Relaxed structures from a DFT study of La in place of Zr paired with a vacancy of O at the 180° domain wall on (010) in polar orthorhombic (Pca21) ZrO2

They can include metastable forms and reference structures, such as a clean host or a free molecule. Learned potentials proposed many of the starting structures, and made any amorphous part.

The defect with the wall at one place (LaO111Zr55, charge +1), relaxed in r2SCAN+rVV10:
167
Lattice="5.0826 5.2714 0 -5.0826 5.2714 0 0.0007 0.0002 35.3542" pbc="T T T"
O -1.236 1.376 0.23
O -3.777 6.528 0.23
O 1.306 6.528 0.23
O -1.236 6.648 0.23
Zr 0.068 2.811 1.156
Zr -2.473 5.092 1.155
Zr 2.609 5.092 1.155
Zr 0.068 8.083 1.155
O -3.113 3.303 2.124
O 1.969 3.303 2.124
O -0.572 4.6 2.124
O -0.573 9.871 2.124
O -0.553 1.963 2.902
O -3.094 5.938 2.902
O 1.988 5.939 2.902
O -0.552 7.235 2.902
Zr 0.104 0.167 3.849
Zr 0.104 5.439 3.849
Zr -2.437 7.733 3.849
Zr 2.645 7.733 3.849
O -1.167 3.873 4.825
O -3.709 4.028 4.825
O 1.373 4.028 4.825
O -1.168 9.143 4.825
O -1.159 1.233 5.238
O -1.159 6.504 5.238
O -3.701 6.667 5.238
O 1.382 6.667 5.239
Zr 0.105 2.8 6.179
Zr -2.437 5.1 6.18
Zr 2.647 5.1 6.18
Zr 0.105 8.07 6.182
O -3.115 3.322 7.183
O 1.966 3.323 7.184
O -0.576 4.574 7.186
O -0.573 9.847 7.182
O -0.557 1.944 7.917
O 1.987 5.949 7.92
O -3.099 5.952 7.917
O -0.555 7.216 7.919
Zr 0.125 0.166 8.871
Zr 0.127 5.43 8.876
Zr -2.417 7.735 8.873
Zr 2.67 7.734 8.871
O -1.143 3.859 9.87
O -3.684 4.03 9.864
O 1.394 4.029 9.874
O -1.147 9.143 9.86
O -1.128 1.232 10.28
O -1.13 6.5 10.271
O -3.672 6.67 10.272
O 1.414 6.67 10.274
Zr 0.132 2.791 11.222
Zr -2.41 5.098 11.205
Zr 2.677 5.101 11.212
Zr 0.137 8.082 11.192
O -3.087 3.317 12.231
O 2.001 3.318 12.216
O -0.534 4.575 12.208
O -0.518 9.863 12.204
O -0.528 7.216 12.94
O -0.523 1.949 13.006
O -3.068 5.924 12.952
O 2.027 5.952 12.966
Zr 0.142 0.149 13.928
Zr 0.136 5.476 13.876
Zr -2.374 7.714 13.882
Zr 2.682 7.742 13.918
O -1.159 9.161 14.81
O -1.132 3.932 14.862
O -3.673 4.017 14.95
O 1.396 4.022 14.868
O -1.096 6.498 15.339
O -3.63 6.671 15.29
O 1.442 6.667 15.313
O -1.085 1.312 15.442
Zr 0.22 2.902 16.079
Zr -2.399 5.08 16.3
Zr 2.666 5.106 16.285
Zr 0.125 8.052 16.267
O -0.667 9.762 17.099
O 1.862 3.392 17.336
O -3.211 3.425 17.416
O -0.614 4.365 17.351
O -2.978 6.092 17.94
O 2.27 6.049 18.059
O -0.445 7.193 18.057
La 0.071 0.099 18.983
Zr 0.069 5.391 19.068
Zr -2.412 7.75 19.063
Zr 2.461 7.809 19.2
O -1.162 3.848 19.957
O 1.376 4.08 20.023
O -3.699 3.995 20.192
O -1.223 9.018 20.172
O -1.185 6.431 20.393
O 1.283 6.643 20.444
O -1.269 1.38 20.456
O 1.419 1.496 20.455
Zr 0.08 2.81 21.448
Zr -2.449 5.133 21.495
Zr 2.62 5.11 21.463
Zr 0.066 8.043 21.519
O 1.925 3.353 22.434
O -0.604 4.603 22.382
O -0.593 9.893 22.401
O -3.142 3.316 22.451
O -0.612 1.967 23.171
O -3.177 5.966 23.168
O 1.893 5.97 23.151
O -0.671 7.209 23.176
Zr 0.027 0.18 24.167
Zr 0.031 5.44 24.172
Zr -2.531 7.745 24.175
Zr 2.579 7.735 24.174
O 1.262 3.901 25.094
O -1.273 4.019 25.078
O 3.804 4.016 25.075
O 1.266 9.167 25.088
O 1.293 1.378 25.529
O -1.247 6.535 25.529
O 3.839 6.531 25.531
O 1.291 6.641 25.519
Zr -0.004 2.815 26.491
Zr -2.545 5.099 26.484
Zr 2.54 5.097 26.487
Zr -0.003 8.085 26.482
O -1.902 3.303 27.422
O 3.182 3.303 27.423
O 0.641 4.607 27.43
O 0.638 9.88 27.427
O 0.643 1.966 28.208
O -1.9 5.945 28.207
O 3.185 5.946 28.208
O 0.645 7.236 28.202
Zr -0.004 0.172 29.181
Zr -0.005 5.445 29.181
Zr -2.546 7.737 29.18
Zr 2.536 7.737 29.18
O 1.264 3.881 30.122
O -1.277 4.028 30.121
O 3.806 4.028 30.121
O 1.264 9.152 30.122
O -1.272 1.392 30.545
O -3.812 6.517 30.545
O 1.27 6.518 30.544
O -1.271 6.664 30.546
Zr 0 2.808 31.507
Zr -2.542 5.1 31.507
Zr 2.541 5.101 31.507
Zr 0 8.08 31.508
O -1.889 3.306 32.459
O -4.43 4.603 32.459
O 0.652 4.603 32.459
O -1.889 8.577 32.459
O 0.666 1.969 33.241
O -1.874 5.939 33.241
O 3.208 5.938 33.241
O 0.667 7.24 33.241
Zr 0.029 0.177 34.202
Zr 0.029 5.449 34.202
Zr -2.512 7.729 34.202
Zr 2.571 7.729 34.201
O -1.209 3.893 35.133
O -3.75 4.012 35.133
O 1.332 4.012 35.133
O -1.209 9.165 35.133
